Relaxed crystal structures

Zn4V2O9 (P21), relaxed in HSE06:
{"group": "P2_1", "cell": {"a": 9.747, "b": 8.188, "c": 10.354, "beta": 117.61}, "sites": [["Zn", "2a", 0.0631, 0, 0.2357], ["Zn", "2a", 0.0658, 0.3875, 0.229], ["Zn", "2a", 0.1933, 0.7444, 0.0847], ["Zn", "2a", 0.2522, 0.0044, 0.7403], ["Zn", "2a", 0.2609, 0.3792, 0.7374], ["Zn", "2a", 0.2845, 0.7035, 0.3898], ["Zn", "2a", 0.3948, 0.4518, 0.209], ["Zn", "2a", 0.4388, 0.0262, 0.2802], ["V", "2a", 0.0434, 0.6999, 0.5567], ["V", "2a", 0.1435, 0.1762, 0.0055], ["V", "2a", 0.3622, 0.1836, 0.5219], ["V", "2a", 0.4648, 0.6742, 0.9707], ["O", "2a", 0.0125, 0.1847, 0.0807], ["O", "2a", 0.0597, 0.8713, 0.6618], ["O", "2a", 0.0781, 0.5289, 0.6669], ["O", "2a", 0.0746, 0.3149, 0.8752], ["O", "2a", 0.1277, 0.1937, 0.6005], ["O", "2a", 0.1351, 0.9836, 0.945], ["O", "2a", 0.1834, 0.7122, 0.5107], ["O", "2a", 0.1903, 0.1862, 0.3696], ["O", "2a", 0.2207, 0.5396, 0.2364], ["O", "2a", 0.257, 0.8887, 0.2544], ["O", "2a", 0.3198, 0.2263, 0.1487], ["O", "2a", 0.3507, 0.1926, 0.885], ["O", "2a", 0.3455, 0.6247, 0.0464], ["O", "2a", 0.3874, 0.361, 0.6114], ["O", "2a", 0.3966, 0.0209, 0.6403], ["O", "2a", 0.4108, 0.8494, 0.8824], ["O", "2a", 0.4456, 0.5286, 0.8445], ["O", "2a", 0.4983, 0.1691, 0.4619]]}
